Relaxed structures from a DFT study of atomic F adsorbed on a free monolayer of WSe2

They can include metastable forms and reference structures, such as a clean host or a free molecule. Learned potentials proposed many of the starting structures, and made any amorphous part.

A slab (FSe32W16, net moment 1 μB), relaxed in r2SCAN+rVV10 with the first atom held:
49
Lattice="13.1999 0 0 -6.5999 11.4314 0 0 0 20" pbc="T T F"
Se 1.65 0.953 5
Se 4.952 0.95 4.998
Se 8.255 0.951 5
Se 11.552 0.951 5
Se -0.001 3.807 4.99
Se 3.301 3.802 4.992
Se 6.603 3.801 4.992
Se 9.905 3.806 4.99
Se -1.648 6.666 4.992
Se 1.648 6.665 4.986
Se 4.952 6.661 4.986
Se 8.256 6.665 4.986
Se -3.298 9.527 4.995
Se 0.002 9.527 4.995
Se 3.297 9.518 4.982
Se 6.607 9.519 4.982
W 3.299 7.612 6.65
W 6.605 7.613 6.649
W 4.952 10.451 6.642
W 0.001 1.913 6.67
W 3.301 1.9 6.662
W 6.603 1.899 6.662
W 9.904 1.913 6.67
W -1.648 4.761 6.658
W 1.651 4.763 6.652
W 4.952 4.757 6.653
W 8.253 4.763 6.652
W -3.299 7.618 6.655
W 0.003 7.618 6.655
W -4.951 10.478 6.66
W -1.648 10.476 6.66
W 1.655 10.477 6.661
Se 1.654 0.947 8.331
Se 4.952 0.949 8.327
Se 8.251 0.946 8.331
Se 11.552 0.985 8.307
Se 0.008 3.823 8.326
Se 3.301 3.811 8.321
Se 6.604 3.81 8.32
Se 9.895 3.823 8.326
Se -1.648 6.667 8.321
Se 1.652 6.665 8.319
Se 4.952 6.663 8.314
Se 8.252 6.665 8.319
Se -3.299 9.521 8.323
Se 0.003 9.521 8.323
Se 3.302 9.513 8.317
Se 6.602 9.514 8.316
F 11.551 1.972 10.059
